Relaxed structures: Pm-3n V3Sn(110) on P63/mmc Ru(0001)

2 cells of V3Sn(110) on 11 of Ru(0001), with [1-10] along [5-4-10]; the film is strained by +3.8% and −2.6% in the plane and −0.6% along its normal. The learned potential PET-MAD placed the film on the substrate, for up to three pairs of terminations. DFT then relaxed up to 6 Å on each side of the interface, with the rest of the substrate held and the rest of the film rigid, and the same atoms of each slab alone.

The interface (66 Ru, 16 Sn and 48 V atoms), relaxed in r2SCAN+rVV10:
130
Lattice="-1.3496 7.0126 0 -9.4471 -2.3375 0 0 0 38.4" pbc="T T F"
Ru -9.446 -0.78 6.605
Ru -6.747 -0.78 6.605
Ru -4.048 -0.78 6.605
Ru -8.097 1.557 6.605
Ru -5.398 1.557 6.605
Ru -2.698 1.557 6.605
Ru -9.446 3.895 6.605
Ru -6.747 3.895 6.605
Ru -4.048 3.895 6.605
Ru -1.349 3.895 6.605
Ru -2.698 6.232 6.605
Ru -8.097 -1.558 8.658
Ru -9.447 0.78 8.658
Ru -6.748 0.779 8.658
Ru -4.049 0.78 8.658
Ru -1.349 0.779 8.658
Ru -8.097 3.117 8.658
Ru -5.398 3.117 8.658
Ru -2.699 3.117 8.658
Ru -6.748 5.455 8.658
Ru -4.049 5.455 8.658
Ru -1.349 5.455 8.658
Ru -9.448 -0.78 10.809
Ru -6.749 -0.78 10.809
Ru -4.049 -0.78 10.809
Ru -8.098 1.557 10.809
Ru -5.399 1.557 10.809
Ru -2.7 1.557 10.809
Ru -9.448 3.895 10.809
Ru -6.749 3.895 10.809
Ru -4.049 3.895 10.809
Ru -1.35 3.895 10.809
Ru -2.7 6.232 10.809
Ru -9.443 0.818 12.938
Ru -4.072 0.76 12.948
Ru -1.359 0.767 12.892
Ru -5.421 3.101 12.943
Ru -2.716 3.125 12.901
Ru -6.735 5.423 12.927
Ru -4.051 5.451 12.927
Ru -8.076 -1.569 12.958
Ru -6.762 0.787 12.959
Ru -8.097 3.107 13.011
Ru -1.339 5.453 12.953
Ru -9.499 -0.744 14.907
Ru -6.661 -0.728 15.015
Ru -2.663 1.604 14.951
Ru -4.01 3.896 15.049
Ru -1.435 3.93 15.03
Ru -2.678 6.213 15.016
Ru -4.049 -0.912 15.065
Ru -5.454 1.564 15.06
Ru -9.477 3.911 15.107
Ru -6.712 3.924 15.137
Ru -8.13 1.526 15.218
Ru -8.111 -1.022 16.987
Ru -3.917 0.663 16.968
Ru -1.274 0.92 17.058
Ru -9.899 1.566 17.328
Ru -5.275 3.002 17.279
Ru -8.015 3.479 17.295
Ru -3.2 4.982 17.293
Ru -6.005 5.425 17.918
Ru -7.206 1.129 17.996
Ru -2.753 2.603 18.155
Ru -10.486 3.966 18.163
V -2.432 -0.354 18.846
V -6.82 -1.572 18.89
V -9.536 -0.159 18.861
V -5.009 1.127 18.944
V -8.903 2.605 19.737
V -6.625 3.302 19.672
V -4.359 3.978 19.701
V -1.909 4.439 19.75
V -9.384 -2.059 20.425
V -2.534 1.593 20.418
V -7.193 0.333 20.497
V -4.72 -0.762 20.55
Sn -9.787 0.593 21.469
Sn -5.072 1.862 21.517
Sn -8.189 4.729 21.5
Sn -3.47 5.97 21.466
V -7.67 2.139 22.265
V -10.335 3.216 22.254
V -2.918 3.359 22.255
V -5.589 4.443 22.265
V -5.954 -0.22 23.114
V -1.232 0.946 23.131
V -8.315 -0.805 23.286
V -3.598 0.363 23.279
V -10.058 1.558 24.032
V -3.2 5.019 24.032
V -5.345 2.744 24.069
V -7.919 3.836 24.058
Sn -7.473 1.242 24.873
Sn -2.749 2.411 24.873
Sn -10.509 4.164 24.875
Sn -5.785 5.333 24.875
V -7.009 -1.359 25.73
V -9.623 -0.247 25.733
V -2.286 -0.19 25.73
V -4.899 0.922 25.733
V -6.63 3.288 26.548
V -1.907 4.457 26.548
V -8.99 2.702 26.662
V -4.267 3.87 26.662
V -9.388 -1.938 27.486
V -4.665 -0.77 27.486
V -7.257 0.338 27.487
V -2.533 1.506 27.487
Sn -9.828 0.665 28.305
Sn -5.105 1.833 28.305
Sn -8.164 4.743 28.299
Sn -3.44 5.912 28.299
V -7.687 2.203 29.236
V -10.307 3.209 29.24
V -2.963 3.371 29.236
V -5.584 4.378 29.24
V -5.957 -0.221 29.916
V -1.234 0.947 29.916
V -8.316 -0.802 30.074
V -3.593 0.366 30.074
V -10.007 1.55 30.882
V -5.284 2.719 30.882
V -7.979 3.866 30.875
V -3.255 5.035 30.875
Sn -7.435 1.24 31.815
Sn -2.711 2.408 31.815
Sn -10.548 4.17 31.818
Sn -5.825 5.339 31.818

The strained slab of Pm-3n V3Sn(110) alone (16 Sn and 48 V atoms), relaxed in r2SCAN+rVV10:
64
Lattice="-1.3496 7.0126 0 -9.4471 -2.3375 0 0 0 25.92" pbc="T T F"
V -6.833 -1.437 6.481
V -2.1 -0.241 6.478
V -9.65 -0.054 6.482
V -4.938 1.095 6.481
V -8.958 2.745 7.421
V -6.593 3.321 7.387
V -4.238 3.916 7.432
V -1.847 4.509 7.387
V -9.294 -1.864 7.779
V -4.573 -0.698 7.781
V -7.26 0.349 7.773
V -2.536 1.521 7.774
Sn -9.783 0.608 9.043
Sn -5.062 1.776 9.039
Sn -8.116 4.882 9.039
Sn -3.39 6.054 9.034
V -7.659 2.255 9.814
V -10.237 3.236 9.81
V -2.936 3.424 9.808
V -5.51 4.407 9.804
V -5.921 -0.174 10.742
V -1.199 0.992 10.743
V -8.285 -0.773 10.823
V -3.561 0.395 10.821
V -10.037 1.598 11.579
V -5.314 2.764 11.576
V -7.905 3.877 11.576
V -3.181 5.047 11.57
Sn -7.451 1.276 12.429
Sn -2.727 2.445 12.429
Sn -10.487 4.199 12.43
Sn -5.763 5.367 12.43
V -6.987 -1.325 13.286
V -9.601 -0.213 13.289
V -2.264 -0.156 13.286
V -4.877 0.956 13.289
V -6.608 3.322 14.104
V -1.885 4.491 14.104
V -8.968 2.736 14.218
V -4.245 3.904 14.218
V -9.366 -1.904 15.042
V -4.643 -0.736 15.042
V -7.235 0.372 15.042
V -2.511 1.541 15.042
Sn -9.806 0.699 15.861
Sn -5.083 1.868 15.861
Sn -8.142 4.777 15.854
Sn -3.418 5.946 15.854
V -7.665 2.237 16.792
V -10.285 3.244 16.796
V -2.941 3.405 16.792
V -5.562 4.412 16.796
V -5.935 -0.187 17.472
V -1.212 0.981 17.472
V -8.294 -0.768 17.63
V -3.571 0.401 17.63
V -9.985 1.584 18.438
V -5.262 2.753 18.438
V -7.957 3.901 18.431
V -3.233 5.069 18.431
Sn -7.413 1.274 19.371
Sn -2.689 2.442 19.371
Sn -10.526 4.204 19.374
Sn -5.803 5.373 19.374

The interface (66 Ru, 16 Sn and 48 V atoms), relaxed in r2SCAN+rVV10:
130
Lattice="-1.3496 7.0126 0 -9.4471 -2.3375 0 0 0 40.32" pbc="T T F"
Ru -9.446 -0.78 7.346
Ru -6.747 -0.78 7.346
Ru -4.048 -0.78 7.346
Ru -8.097 1.557 7.346
Ru -5.398 1.557 7.346
Ru -2.698 1.557 7.346
Ru -9.446 3.895 7.346
Ru -6.747 3.895 7.346
Ru -4.048 3.895 7.346
Ru -1.349 3.895 7.346
Ru -2.698 6.232 7.346
Ru -8.097 -1.558 9.399
Ru -9.447 0.78 9.399
Ru -6.748 0.779 9.399
Ru -4.049 0.78 9.399
Ru -1.349 0.779 9.399
Ru -8.097 3.117 9.399
Ru -5.398 3.117 9.399
Ru -2.699 3.117 9.399
Ru -6.748 5.455 9.399
Ru -4.049 5.455 9.399
Ru -1.349 5.455 9.399
Ru -9.448 -0.78 11.55
Ru -6.749 -0.78 11.55
Ru -4.049 -0.78 11.55
Ru -8.098 1.557 11.55
Ru -5.399 1.557 11.55
Ru -2.7 1.557 11.55
Ru -9.448 3.895 11.55
Ru -6.749 3.895 11.55
Ru -4.049 3.895 11.55
Ru -1.35 3.895 11.55
Ru -2.7 6.232 11.55
Ru -8.101 -1.569 13.681
Ru -9.452 0.774 13.677
Ru -6.749 0.773 13.69
Ru -4.051 0.769 13.689
Ru -1.354 0.766 13.679
Ru -8.092 3.111 13.681
Ru -5.397 3.112 13.678
Ru -2.698 3.111 13.684
Ru -6.754 5.445 13.673
Ru -4.053 5.44 13.684
Ru -1.351 5.437 13.682
Ru -9.45 -0.761 15.763
Ru -6.759 -0.789 15.802
Ru -4.067 -0.777 15.807
Ru -8.129 1.555 15.8
Ru -5.391 1.556 15.811
Ru -2.707 1.562 15.809
Ru -9.429 3.886 15.811
Ru -6.751 3.88 15.804
Ru -4.037 3.858 15.794
Ru -1.321 3.85 15.809
Ru -2.7 6.202 15.799
Ru -1.347 0.807 17.81
Ru -8.137 -1.503 17.927
Ru -6.792 0.79 17.906
Ru -8.1 3.088 17.93
Ru -5.36 3.111 17.92
Ru -4.11 5.402 17.853
Ru -1.282 5.384 17.858
Ru -6.76 5.461 17.896
Ru -4.055 0.758 17.999
Ru -2.695 3.165 18.058
Ru -9.466 0.7 18.297
V -2.438 1.673 19.92
V -9.371 4.226 19.873
Sn -2.605 6.223 19.89
V -3.958 -0.721 20.047
V -6.669 -0.376 19.953
V -5.269 1.698 19.999
V -8.374 1.642 20.142
Sn -6.713 3.938 20.21
V -3.882 3.726 20.436
V -1.256 3.982 20.501
V -9.13 -0.521 21.499
V -4.362 0.656 21.948
V -6.656 -1.48 22.02
V -1.993 -0.219 22.194
Sn -6.969 1.16 22.489
Sn -10.087 3.834 22.547
Sn -2.268 2.389 22.56
Sn -5.334 5.071 22.644
V -9.481 1.25 23.422
V -4.816 2.514 23.519
V -7.544 3.685 23.517
V -2.785 4.831 23.536
V -7.844 -0.978 24.243
V -3.088 0.204 24.324
V -5.539 -0.36 24.399
V -0.746 0.798 24.396
V -7.19 1.979 25.214
V -9.804 3.091 25.215
V -2.467 3.147 25.214
V -5.08 4.26 25.215
Sn -9.341 0.49 26.073
Sn -4.617 1.659 26.073
Sn -7.654 4.58 26.071
Sn -2.93 5.749 26.071
V -8.878 -2.112 26.931
V -4.154 -0.943 26.931
V -6.768 0.169 26.929
V -2.044 1.338 26.929
V -8.515 2.547 27.669
V -3.792 3.716 27.669
V -6.124 3.142 27.801
V -1.4 4.311 27.801
V -6.492 -1.515 28.713
V -9.129 -0.445 28.683
V -1.768 -0.346 28.713
V -4.405 0.724 28.683
Sn -7 1.136 29.43
Sn -2.277 2.305 29.43
Sn -9.986 3.962 29.492
Sn -5.263 5.13 29.492
V -9.564 1.417 30.473
V -4.841 2.586 30.473
V -7.434 3.647 30.58
V -2.71 4.816 30.58
V -7.753 -0.945 31.078
V -3.03 0.223 31.078
V -5.489 -0.36 31.158
V -0.766 0.809 31.158
V -7.123 1.752 32.024
V -2.4 2.921 32.024
V -9.981 2.95 32.011
V -5.258 4.119 32.011
Sn -9.301 0.388 33.055
Sn -4.578 1.557 33.055

The strained slab of Pm-3n V3Sn(110) alone (16 Sn and 48 V atoms), relaxed in r2SCAN+rVV10:
64
Lattice="-1.3496 7.0126 0 -9.4471 -2.3375 0 0 0 28" pbc="T T F"
Sn -7.863 4.309 7.011
Sn -3.139 5.478 7.011
V -7.204 -0.065 8.032
V -2.481 1.103 8.032
V -10.413 4.465 8.013
V -5.689 5.633 8.013
V -8.595 2.434 8.92
V -6.11 3.066 8.917
V -3.872 3.603 8.92
V -1.386 4.234 8.917
V -9.119 -0.505 9.462
V -4.396 0.664 9.462
V -6.54 -1.579 9.561
V -1.816 -0.41 9.561
Sn -6.972 0.967 10.562
Sn -2.248 2.135 10.562
Sn -10.063 3.983 10.616
Sn -5.34 5.152 10.616
V -9.574 1.355 11.366
V -4.85 2.524 11.366
V -7.484 3.573 11.394
V -2.76 4.742 11.394
V -7.844 -1.025 12.265
V -3.121 0.143 12.265
V -5.489 -0.432 12.382
V -0.766 0.737 12.382
V -7.21 1.925 13.142
V -9.823 3.038 13.143
V -2.486 3.094 13.142
V -5.099 4.207 13.143
Sn -9.36 0.437 14.001
Sn -4.637 1.605 14.001
Sn -7.673 4.527 13.999
Sn -2.95 5.696 13.999
V -8.897 -2.165 14.859
V -4.173 -0.996 14.859
V -6.787 0.116 14.857
V -2.063 1.285 14.857
V -8.535 2.494 15.597
V -3.811 3.662 15.597
V -6.143 3.089 15.73
V -1.42 4.258 15.73
V -6.511 -1.568 16.642
V -9.148 -0.498 16.611
V -1.788 -0.399 16.642
V -4.425 0.671 16.611
Sn -7.02 1.083 17.359
Sn -2.296 2.251 17.359
Sn -10.006 3.908 17.42
Sn -5.282 5.077 17.42
V -9.584 1.364 18.402
V -4.86 2.533 18.402
V -7.453 3.594 18.508
V -2.729 4.763 18.508
V -7.773 -0.999 19.006
V -3.049 0.17 19.006
V -5.509 -0.413 19.086
V -0.785 0.756 19.086
V -10.001 2.897 19.939
V -5.277 4.066 19.939
V -7.143 1.699 19.953
V -2.419 2.868 19.953
Sn -9.321 0.335 20.983
Sn -4.597 1.504 20.983
